Relaxed structures from a DFT study of an adlayer of RhCp on Rh(211)

They can include metastable forms and reference structures, such as a clean host or a free molecule. Learned potentials proposed many of the starting structures, and made any amorphous part.

A slab (C25H25Rh77), relaxed in rev-vdW-DF2 with the first 36 atoms held:
127
Lattice="10.4379 0 0 -2.0876 10.227 0 0 0 27.5" pbc="T T F"
Rh 9.394 0.852 6
Rh 7.307 2.557 6
Rh 5.219 4.261 6
Rh 3.131 5.966 6
Rh 1.044 7.67 6
Rh -1.044 9.375 6
Rh 3.479 0 6.778
Rh 1.392 1.704 6.778
Rh -0.696 3.409 6.778
Rh 7.654 5.114 6.778
Rh 5.567 6.818 6.778
Rh 3.479 8.523 6.778
Rh 5.915 0.852 7.556
Rh 3.827 2.557 7.556
Rh 1.74 4.261 7.556
Rh -0.348 5.966 7.556
Rh 8.002 7.67 7.556
Rh 5.915 9.375 7.556
Rh 0 0 8.334
Rh 8.35 1.704 8.334
Rh 6.263 3.409 8.334
Rh 4.175 5.114 8.334
Rh 2.088 6.818 8.334
Rh 0 8.523 8.334
Rh 2.436 0.852 9.112
Rh 0.348 2.557 9.112
Rh 8.698 4.261 9.112
Rh 6.611 5.966 9.112
Rh 4.523 7.67 9.112
Rh 2.436 9.375 9.112
Rh 6.959 0 9.89
Rh 4.871 1.704 9.89
Rh 2.783 3.409 9.89
Rh 0.696 5.114 9.89
Rh -1.392 6.818 9.89
Rh 6.959 8.523 9.89
Rh 9.384 0.845 10.647
Rh 7.301 2.541 10.643
Rh 5.204 4.247 10.648
Rh -1.058 9.376 10.636
Rh 3.117 5.953 10.655
Rh 1.038 7.652 10.668
Rh 1.381 1.71 11.406
Rh 9.73 3.388 11.405
Rh 7.647 5.092 11.416
Rh 5.551 6.806 11.418
Rh 3.469 8.483 11.44
Rh 1.378 10.213 11.398
Rh 5.893 0.851 12.207
Rh 3.825 2.562 12.217
Rh -0.336 5.95 12.21
Rh 8.01 7.664 12.164
Rh 5.903 9.386 12.188
Rh 1.743 4.268 12.25
Rh 0.031 0.005 12.996
Rh 8.336 1.7 13.034
Rh 6.255 3.406 12.99
Rh 4.148 5.136 12.987
Rh -0.001 8.524 13
Rh 2.095 6.809 13.139
Rh 2.428 0.844 13.682
Rh 0.293 2.534 13.737
Rh 8.66 4.229 13.677
Rh 6.583 5.932 13.651
Rh 2.453 9.355 13.72
Rh 4.573 7.67 13.815
Rh 7.001 8.687 14.437
Rh 6.944 0.003 14.488
Rh 4.884 1.641 14.488
Rh 8.975 6.865 14.468
Rh 2.804 3.338 14.636
Rh 0.602 5.136 14.631
H 4.626 4.643 15.242
Rh 0.839 7.788 15.322
H 3.641 2.012 15.735
H 6.51 2.851 15.758
H 0.401 1.378 15.931
C 0.19 2.455 15.861
C 1.271 3.459 15.856
Rh 6.779 6.74 16.024
H 2.278 0.346 16.111
Rh 8.616 4.863 16.144
C 5.066 4.493 16.242
C 6.122 3.557 16.507
C 0.492 9.613 16.528
H 2.739 9.754 16.482
Rh 5.676 9.02 16.573
C 0.921 4.526 16.748
C 1.848 9.176 16.717
C 9.601 2.986 16.772
H -1.465 8.605 16.968
C -0.377 8.597 17.016
H 1.633 5.259 17.113
C 5.272 5.674 17.085
H 8.852 2.332 17.2
Rh 4.149 2.848 17.201
H 4.468 6.361 17.34
C 1.81 7.889 17.344
C -0.331 4.167 17.424
C 7.064 4.19 17.469
C 0.438 7.533 17.52
H 2.677 7.3 17.633
H 7.16 1.429 17.704
H 9.758 0.505 17.775
C 6.469 5.474 17.838
C 7.507 0.453 18.028
H 0.052 6.619 17.958
C 6.772 10.183 18.043
H 1.471 1.999 18.333
H 7.569 3.609 18.25
H -0.574 4.465 18.45
C 4.572 9.638 18.507
C 6.742 8.842 18.552
H 3.495 9.69 18.613
C 2.475 2.263 18.657
H 7.607 8.21 18.729
H 3.493 0.271 18.771
H 6.743 6.007 18.751
C 5.379 8.509 18.814
C 3.55 1.348 18.884
C 2.935 3.578 18.976
H 2.345 4.489 18.961
H 5.016 7.559 19.2
C 4.69 2.096 19.279
C 4.311 3.479 19.329
H 5.667 1.698 19.538
H 4.958 4.304 19.614

A slab (C25H25Rh77), relaxed in rev-vdW-DF2 with the first 36 atoms held:
127
Lattice="10.4379 0 0 -2.0876 10.227 0 0 0 27.5" pbc="T T F"
Rh 9.394 0.852 6
Rh 7.307 2.557 6
Rh 5.219 4.261 6
Rh 3.131 5.966 6
Rh 1.044 7.67 6
Rh -1.044 9.375 6
Rh 3.479 0 6.778
Rh 1.392 1.704 6.778
Rh -0.696 3.409 6.778
Rh 7.654 5.114 6.778
Rh 5.567 6.818 6.778
Rh 3.479 8.523 6.778
Rh 5.915 0.852 7.556
Rh 3.827 2.557 7.556
Rh 1.74 4.261 7.556
Rh -0.348 5.966 7.556
Rh 8.002 7.67 7.556
Rh 5.915 9.375 7.556
Rh 0 0 8.334
Rh 8.35 1.704 8.334
Rh 6.263 3.409 8.334
Rh 4.175 5.114 8.334
Rh 2.088 6.818 8.334
Rh 0 8.523 8.334
Rh 2.436 0.852 9.112
Rh 0.348 2.557 9.112
Rh 8.698 4.261 9.112
Rh 6.611 5.966 9.112
Rh 4.523 7.67 9.112
Rh 2.436 9.375 9.112
Rh 6.959 0 9.89
Rh 4.871 1.704 9.89
Rh 2.783 3.409 9.89
Rh 0.696 5.114 9.89
Rh -1.392 6.818 9.89
Rh 6.959 8.523 9.89
Rh 9.384 0.842 10.65
Rh 7.299 2.554 10.637
Rh 5.21 4.246 10.648
Rh -1.046 9.353 10.649
Rh 3.124 5.95 10.653
Rh 1.035 7.654 10.674
Rh 1.38 1.695 11.394
Rh 9.721 3.382 11.406
Rh 7.648 5.091 11.388
Rh 5.542 6.794 11.426
Rh 3.458 8.504 11.398
Rh 1.376 10.215 11.4
Rh 5.938 0.855 12.192
Rh 3.814 2.577 12.184
Rh 1.72 4.257 12.231
Rh -0.345 5.96 12.19
Rh 8.001 7.675 12.191
Rh 5.906 9.359 12.177
Rh 0.017 0.018 12.998
Rh 6.258 3.395 13.008
Rh 2.102 6.818 13.02
Rh 8.336 1.698 13.064
Rh 4.185 5.097 13.061
Rh -0.024 8.509 13.123
Rh 2.455 0.914 13.684
Rh 0.335 2.551 13.722
Rh 8.669 4.253 13.693
Rh 6.611 5.92 13.7
Rh 2.443 9.359 13.682
Rh 4.527 7.667 13.81
Rh 4.875 1.701 14.447
Rh 6.908 8.482 14.424
Rh 2.767 3.428 14.505
Rh 9.031 6.704 14.47
Rh 0.66 5.064 14.555
Rh 4.801 10.226 14.577
Rh 9.357 0.698 15.267
Rh 3.045 5.955 15.292
C 0.124 8.69 15.319
C 1.588 8.714 15.431
H -0.436 9.634 15.405
H 2.009 9.685 15.849
Rh 5.749 6.747 15.95
C -0.381 7.526 16.075
C 2.034 7.559 16.219
H -0.499 3.385 16.297
H 1.513 1.594 16.416
H 6.046 3.957 16.536
Rh 5.467 0.814 16.634
C 9.844 2.35 16.62
C 0.477 1.394 16.691
H -1.289 7.676 16.682
C 0.811 6.985 16.831
H 2.878 7.779 16.89
H 8.216 5.524 16.991
C 8.656 1.724 17.092
H 7.671 2.177 17.132
C 6.053 4.907 17.072
Rh 1.303 4.985 17.119
C 10.378 0.171 17.194
C 7.194 5.749 17.295
C 8.978 0.364 17.42
H -1.595 9.479 17.363
H 3.89 5.172 17.628
C 4.907 5.562 17.63
H 3.593 2.701 17.68
H 6.187 9.83 17.742
H 2.867 0.092 17.763
H 0.705 7.325 17.877
C 4.201 1.879 18.047
C 6.737 6.938 17.953
C 3.824 0.503 18.076
C 5.329 6.822 18.169
H 7.359 7.776 18.26
C 5.555 1.954 18.518
H 6.132 2.867 18.645
C 2.837 9.968 18.607
H 4.698 7.558 18.662
H 9.479 3.497 18.819
H 2.838 8.893 18.76
C 5.981 0.634 18.894
H 1.435 2.231 18.905
C 0.013 3.963 18.942
C 1.271 3.302 18.981
C 0.24 5.348 19.107
C 2.279 4.28 19.197
H -0.535 6.109 19.156
H 6.944 0.381 19.327
H 3.335 4.084 19.348
C 1.655 5.553 19.271
H 2.151 6.498 19.484
